Relaxed structures from a DFT study of Ru2Al3 (I4/mmm); Os2Al3-type structure, in tension along [001]

They can include metastable forms, forms that only their symmetry keeps from distorting, and reference structures, such as a clean host or a free molecule. Many lattices were held, and may come from another functional.

The crystal (Ru2Al3), relaxed in r2SCAN with the lattice free:
{"group": "I4/mmm", "cell": {"a": 3.076, "c": 14.265}, "sites": [["Al", "2a", 0, 0, 0], ["Al", "4e", 0, 0, 0.194], ["Ru", "4e", 0, 0, 0.3941]]}

The crystal (Ru2Al3), relaxed in r2SCAN with its tensile strain held at 1% and its other strains free:
{"group": "I4/mmm", "cell": {"a": 3.068, "c": 14.408}, "sites": [["Al", "2a", 0, 0, 0], ["Al", "4e", 0, 0, 0.1934], ["Ru", "4e", 0, 0, 0.3945]]}

The crystal (Ru2Al3), relaxed in r2SCAN with its tensile strain held at 2.5% and its other strains free:
{"group": "I4/mmm", "cell": {"a": 3.056, "c": 14.622}, "sites": [["Al", "2a", 0, 0, 0], ["Al", "4e", 0, 0, 0.1924], ["Ru", "4e", 0, 0, 0.3951]]}

The crystal (Ru2Al3), relaxed in r2SCAN with its tensile strain held at 5% and its other strains free:
{"group": "I4/mmm", "cell": {"a": 3.038, "c": 14.978}, "sites": [["Al", "2a", 0, 0, 0], ["Al", "4e", 0, 0, 0.1906], ["Ru", "4e", 0, 0, 0.3963]]}

The crystal (Ru2Al3), relaxed in r2SCAN with its tensile strain held at 7.5% and its other strains free:
{"group": "I4/mmm", "cell": {"a": 3.021, "c": 15.335}, "sites": [["Al", "2a", 0, 0, 0], ["Al", "4e", 0, 0, 0.1887], ["Ru", "4e", 0, 0, 0.3977]]}

The crystal (Ru2Al3), relaxed in r2SCAN with its tensile strain held at 10% and its other strains free:
{"group": "I4/mmm", "cell": {"a": 3.004, "c": 15.691}, "sites": [["Al", "2a", 0, 0, 0], ["Al", "4e", 0, 0, 0.1867], ["Ru", "4e", 0, 0, 0.3992]]}

The crystal (Ru2Al3), relaxed in r2SCAN with its tensile strain held at 12.5% and its other strains free:
{"group": "I4/mmm", "cell": {"a": 2.99, "c": 16.048}, "sites": [["Al", "2a", 0, 0, 0], ["Al", "4e", 0, 0, 0.1845], ["Ru", "4e", 0, 0, 0.4006]]}

The crystal (Ru2Al3), relaxed in r2SCAN with its tensile strain held at 15% and its other strains free:
{"group": "I4/mmm", "cell": {"a": 2.979, "c": 16.405}, "sites": [["Al", "2a", 0, 0, 0], ["Al", "4e", 0, 0, 0.1821], ["Ru", "4e", 0, 0, 0.4021]]}

The crystal (Ru2Al3), relaxed in r2SCAN with its tensile strain held at 17.5% and its other strains free:
{"group": "I4/mmm", "cell": {"a": 2.973, "c": 16.761}, "sites": [["Al", "2a", 0, 0, 0], ["Al", "4e", 0, 0, 0.1785], ["Ru", "4e", 0, 0, 0.404]]}

The crystal (Ru2Al3), relaxed in r2SCAN with its tensile strain held at 20% and its other strains free:
{"group": "I4/mmm", "cell": {"a": 2.971, "c": 17.118}, "sites": [["Al", "2a", 0, 0, 0], ["Al", "4e", 0, 0, 0.1741], ["Ru", "4e", 0, 0, 0.4061]]}

The crystal (Ru2Al3), relaxed in r2SCAN with its tensile strain held at 16.15% and its other strains free:
{"group": "I4/mmm", "cell": {"a": 2.976, "c": 16.569}, "sites": [["Al", "2a", 0, 0, 0], ["Al", "4e", 0, 0, 0.1804], ["Ru", "4e", 0, 0, 0.403]]}

The crystal (Ru2Al3), relaxed in PBEsol with the lattice free:
{"group": "I4/mmm", "cell": {"a": 3.075, "c": 14.252}, "sites": [["Al", "2a", 0, 0, 0], ["Al", "4e", 0, 0, 0.1938], ["Ru", "4e", 0, 0, 0.3943]]}

The crystal (Ru2Al3), relaxed in PBEsol with its tensile strain held at 1% and its other strains free:
{"group": "I4/mmm", "cell": {"a": 3.067, "c": 14.394}, "sites": [["Al", "2a", 0, 0, 0], ["Al", "4e", 0, 0, 0.1932], ["Ru", "4e", 0, 0, 0.3947]]}

The crystal (Ru2Al3), relaxed in PBEsol with its tensile strain held at 2.5% and its other strains free:
{"group": "I4/mmm", "cell": {"a": 3.055, "c": 14.608}, "sites": [["Al", "2a", 0, 0, 0], ["Al", "4e", 0, 0, 0.1922], ["Ru", "4e", 0, 0, 0.3953]]}

The crystal (Ru2Al3), relaxed in PBEsol with its tensile strain held at 5% and its other strains free:
{"group": "I4/mmm", "cell": {"a": 3.035, "c": 14.964}, "sites": [["Al", "2a", 0, 0, 0], ["Al", "4e", 0, 0, 0.1904], ["Ru", "4e", 0, 0, 0.3966]]}

The crystal (Ru2Al3), relaxed in PBEsol with its tensile strain held at 7.5% and its other strains free:
{"group": "I4/mmm", "cell": {"a": 3.017, "c": 15.321}, "sites": [["Al", "2a", 0, 0, 0], ["Al", "4e", 0, 0, 0.1885], ["Ru", "4e", 0, 0, 0.398]]}

The crystal (Ru2Al3), relaxed in PBEsol with its tensile strain held at 10% and its other strains free:
{"group": "I4/mmm", "cell": {"a": 3.0, "c": 15.677}, "sites": [["Al", "2a", 0, 0, 0], ["Al", "4e", 0, 0, 0.1865], ["Ru", "4e", 0, 0, 0.3996]]}

The crystal (Ru2Al3), relaxed in PBEsol with its tensile strain held at 12.5% and its other strains free:
{"group": "I4/mmm", "cell": {"a": 2.986, "c": 16.033}, "sites": [["Al", "2a", 0, 0, 0], ["Al", "4e", 0, 0, 0.1843], ["Ru", "4e", 0, 0, 0.401]]}

The crystal (Ru2Al3), relaxed in PBEsol with its tensile strain held at 15% and its other strains free:
{"group": "I4/mmm", "cell": {"a": 2.974, "c": 16.39}, "sites": [["Al", "2a", 0, 0, 0], ["Al", "4e", 0, 0, 0.1819], ["Ru", "4e", 0, 0, 0.4025]]}

The crystal (Ru2Al3), relaxed in PBEsol with its tensile strain held at 20% and its other strains free:
{"group": "I4/mmm", "cell": {"a": 2.959, "c": 17.102}, "sites": [["Al", "2a", 0, 0, 0], ["Al", "4e", 0, 0, 0.1755], ["Ru", "4e", 0, 0, 0.406]]}

The crystal (Ru2Al3), relaxed in PBEsol with its tensile strain held at 17.5% and its other strains free:
{"group": "I4/mmm", "cell": {"a": 2.965, "c": 16.746}, "sites": [["Al", "2a", 0, 0, 0], ["Al", "4e", 0, 0, 0.1789], ["Ru", "4e", 0, 0, 0.4042]]}

The crystal (Ru2Al3), relaxed in PBEsol with its tensile strain held at 22.5% and its other strains free:
{"group": "I4/mmm", "cell": {"a": 2.957, "c": 17.459}, "sites": [["Al", "2a", 0, 0, 0], ["Al", "4e", 0, 0, 0.1715], ["Ru", "4e", 0, 0, 0.408]]}

The crystal (Ru2Al3), relaxed in RPBE with the lattice free:
{"group": "I4/mmm", "cell": {"a": 3.119, "c": 14.439}, "sites": [["Al", "2a", 0, 0, 0], ["Al", "4e", 0, 0, 0.194], ["Ru", "4e", 0, 0, 0.3939]]}

The crystal (Ru2Al3), relaxed in RPBE with its tensile strain held at 1% and its other strains free:
{"group": "I4/mmm", "cell": {"a": 3.111, "c": 14.583}, "sites": [["Al", "2a", 0, 0, 0], ["Al", "4e", 0, 0, 0.1933], ["Ru", "4e", 0, 0, 0.3943]]}

The crystal (Ru2Al3), relaxed in RPBE with its tensile strain held at 2.5% and its other strains free:
{"group": "I4/mmm", "cell": {"a": 3.099, "c": 14.8}, "sites": [["Al", "2a", 0, 0, 0], ["Al", "4e", 0, 0, 0.1923], ["Ru", "4e", 0, 0, 0.3949]]}

The crystal (Ru2Al3), relaxed in RPBE with its tensile strain held at 5% and its other strains free:
{"group": "I4/mmm", "cell": {"a": 3.08, "c": 15.161}, "sites": [["Al", "2a", 0, 0, 0], ["Al", "4e", 0, 0, 0.1905], ["Ru", "4e", 0, 0, 0.3962]]}

The crystal (Ru2Al3), relaxed in RPBE with its tensile strain held at 7.5% and its other strains free:
{"group": "I4/mmm", "cell": {"a": 3.061, "c": 15.522}, "sites": [["Al", "2a", 0, 0, 0], ["Al", "4e", 0, 0, 0.1885], ["Ru", "4e", 0, 0, 0.3976]]}

The crystal (Ru2Al3), relaxed in RPBE with its tensile strain held at 10% and its other strains free:
{"group": "I4/mmm", "cell": {"a": 3.044, "c": 15.883}, "sites": [["Al", "2a", 0, 0, 0], ["Al", "4e", 0, 0, 0.1865], ["Ru", "4e", 0, 0, 0.3992]]}

The crystal (Ru2Al3), relaxed in RPBE with its tensile strain held at 12.5% and its other strains free:
{"group": "I4/mmm", "cell": {"a": 3.03, "c": 16.244}, "sites": [["Al", "2a", 0, 0, 0], ["Al", "4e", 0, 0, 0.1843], ["Ru", "4e", 0, 0, 0.4006]]}

The crystal (Ru2Al3), relaxed in RPBE with its tensile strain held at 15% and its other strains free:
{"group": "I4/mmm", "cell": {"a": 3.018, "c": 16.605}, "sites": [["Al", "2a", 0, 0, 0], ["Al", "4e", 0, 0, 0.1818], ["Ru", "4e", 0, 0, 0.4021]]}

The crystal (Ru2Al3), relaxed in RPBE with its tensile strain held at 20% and its other strains free:
{"group": "I4/mmm", "cell": {"a": 3.006, "c": 17.327}, "sites": [["Al", "2a", 0, 0, 0], ["Al", "4e", 0, 0, 0.1748], ["Ru", "4e", 0, 0, 0.4058]]}

The crystal (Ru2Al3), relaxed in RPBE with its tensile strain held at 18.75% and its other strains free:
{"group": "I4/mmm", "cell": {"a": 3.007, "c": 17.146}, "sites": [["Al", "2a", 0, 0, 0], ["Al", "4e", 0, 0, 0.1767], ["Ru", "4e", 0, 0, 0.4048]]}

The crystal (Ru2Al3), relaxed in RPBE with its tensile strain held at 17.5% and its other strains free:
{"group": "I4/mmm", "cell": {"a": 3.01, "c": 16.966}, "sites": [["Al", "2a", 0, 0, 0], ["Al", "4e", 0, 0, 0.1785], ["Ru", "4e", 0, 0, 0.4039]]}
